Relaxed crystal structures

Tl2Se3 (Cmc21), no spin, relaxed in r2SCAN+rVV10:
{"group": "Cmc2_1", "cell": {"a": 7.455, "b": 10.386, "c": 7.485}, "sites": [["Tl", "4a", 0, 0.0767, 0], ["Tl", "4a", 0, 0.4038, 0.1974], ["Se", "4a", 0, 0.2789, 0.6343], ["Se", "8b", 0.2476, 0.3364, 0.8233]]}

NaTlSe3 (Cmc21), relaxed in r2SCAN+rVV10:
{"group": "Cmc2_1", "cell": {"a": 7.608, "b": 9.496, "c": 7.347}, "sites": [["Tl", "4a", 0, 0.0745, 0], ["Na", "4a", 0, 0.3968, 0.204], ["Se", "4a", 0, 0.2914, 0.6225], ["Se", "8b", 0.2387, 0.3431, 0.826]]}

NaTlS3 (Cmc21), no spin, relaxed in r2SCAN+rVV10:
{"group": "Cmc2_1", "cell": {"a": 7.241, "b": 9.205, "c": 7.066}, "sites": [["Tl", "4a", 0, 0.0643, 0], ["Na", "4a", 0, 0.3939, 0.2119], ["S", "4a", 0, 0.2982, 0.6379], ["S", "8b", 0.225, 0.3353, 0.8175]]}

NaTlTeSe2 (Cmc21), relaxed in r2SCAN+rVV10:
{"group": "Cmc2_1", "cell": {"a": 7.824, "b": 9.992, "c": 7.211}, "sites": [["Tl", "4a", 0, 0.0803, 0], ["Na", "4a", 0, 0.4012, 0.173], ["Te", "4a", 0, 0.2766, 0.597], ["Se", "8b", 0.2378, 0.3571, 0.8281]]}

CsNaTe3 (Cmc21), no spin, relaxed in r2SCAN+rVV10:
{"group": "Cmc2_1", "cell": {"a": 8.877, "b": 11.401, "c": 7.494}, "sites": [["Cs", "4a", 0, 0.0812, 0], ["Na", "4a", 0, 0.42, 0.2026], ["Te", "4a", 0, 0.2896, 0.6189], ["Te", "8b", 0.2263, 0.351, 0.8674]]}

RbNaTe3 (Cmc21), relaxed in r2SCAN+rVV10:
{"group": "Cmc2_1", "cell": {"a": 8.581, "b": 10.842, "c": 7.642}, "sites": [["Rb", "4a", 0, 0.0859, 0], ["Na", "4a", 0, 0.4091, 0.203], ["Te", "4a", 0, 0.2865, 0.6172], ["Te", "8b", 0.2367, 0.3508, 0.8606]]}

CsNaSe3 (Cmc21), no spin, relaxed in r2SCAN+rVV10:
{"group": "Cmc2_1", "cell": {"a": 7.639, "b": 10.133, "c": 8.029}, "sites": [["Cs", "4a", 0, 0.0014, 0], ["Na", "4a", 0, 0.3598, 0.0332], ["Se", "4a", 0, 0.3378, 0.5826], ["Se", "8b", 0.2391, 0.2721, 0.7543]]}

RbNaSe3 (Cmc21), no spin, relaxed in r2SCAN+rVV10:
{"group": "Cmc2_1", "cell": {"a": 7.575, "b": 9.766, "c": 7.913}, "sites": [["Rb", "4a", 0, 0.0086, 0], ["Na", "4a", 0, 0.3656, 0.045], ["Se", "4a", 0, 0.3325, 0.5848], ["Se", "8b", 0.2424, 0.2772, 0.7646]]}

NaTlSeS2 (Cmc21), relaxed in r2SCAN+rVV10:
{"group": "Cmc2_1", "cell": {"a": 7.318, "b": 9.381, "c": 7.115}, "sites": [["Tl", "4a", 0, 0.069, 0], ["Na", "4a", 0, 0.3918, 0.1977], ["Se", "4a", 0, 0.2915, 0.6287], ["S", "8b", 0.2328, 0.3426, 0.8229]]}
